LaNi3ZnAl (P2/m)

LaNi3ZnAl was derived from CaNi3ZnAl (P2/m; itself a constructed crystal) by replacing Ca by La.

Method
The geometry is from r2SCAN (our DFT code, 500 eV cutoff) under symmetry constraints. Values from the hybrid HSE06 (our DFT code) follow a separate relaxation.

Computing times, on virtual CPUs of a shared AMD EPYC server
Method | k-points | One run
r2SCAN (our DFT code) | 9×10×9 | 1.8 min on 1 CPU
OFR2 (VASP) | 9×10×9 | not given
r2SCAN+SOC (our DFT code) | 9×10×9 | 1.9 min on 2 CPUs
HSE06 (our DFT code) | 7×8×7 | 62 s on 4 CPUs
HSE12s+SOC (our DFT code) | 7×8×7 | 3.3 min on 16 CPUs
One run is the wall time to compute the 6-atom cell from scratch, at fixed geometry with those k-points, plus any analysis of its bands, orbitals and charges, which differs between methods.

The properties listed below are for a state with no moment on Ni. The plasma energy is the unscreened one, from the bands' slopes on the Fermi surface, which was sampled on a fine grid of its own, and not on the k-mesh. It is not the plasmon's energy, which is shifted by transitions between bands. Among metals that have been measured, Drude fits to optical data mostly come within 10% of such values for simple and noble metals. They are up to about 40% lower for transition metals and their compounds, and lower still for strongly correlated ones. The mean over directions is a root mean square. The resistivity is only the part that phonons cause in a perfect, ordered crystal, by the Boltzmann equation with harmonic phonons and no thermal expansion. In tests, half of 74 compounds measured 1.1 to 2 times r2SCAN's value, or 1.2 to 2.1 times PBEsol's, in part from their defects. A quarter measured more, carbides often several times as much, and a few about a third less than was computed. The mean over directions is the inverse of the mean conductivity, and is near a polycrystal's value. HSE06 tends to make a metal's bands too wide and its moments too large, so a GGA is often nearer to measurement.

Structure
The crystal is monoclinic (P2/m). Its primitive cell in extended XYZ format, in Å:
6
Lattice="5.0552 0 -0.0457 0 4.0411 0 -2.4995 0 4.5828" pbc="T T T"
Al -1.25 2.021 2.291
La 0 0 0
Ni 1.278 2.021 2.269
Ni 0.016 0 2.99
Ni 2.54 0 1.547
Zn 2.528 2.021 -0.023

Properties
Property | Method and value
Formation energy (eV/atom) | r2SCAN gives −0.408, HSE06 gives −0.420
Volume per atom (Å³) | r2SCAN gives 15.53, HSE06 gives 15.66
Resistivity from phonons at 300 K (mean over directions), in μΩ cm | r2SCAN gives 24.0
Drude plasma energy (mean over directions), in eV | r2SCAN gives 4.27

It has no band gap in r2SCAN. It has none in HSE06 or HSE12s+SOC either.

Stability
At 0 K, r2SCAN finds no imaginary vibration in a supercell of 72 atoms.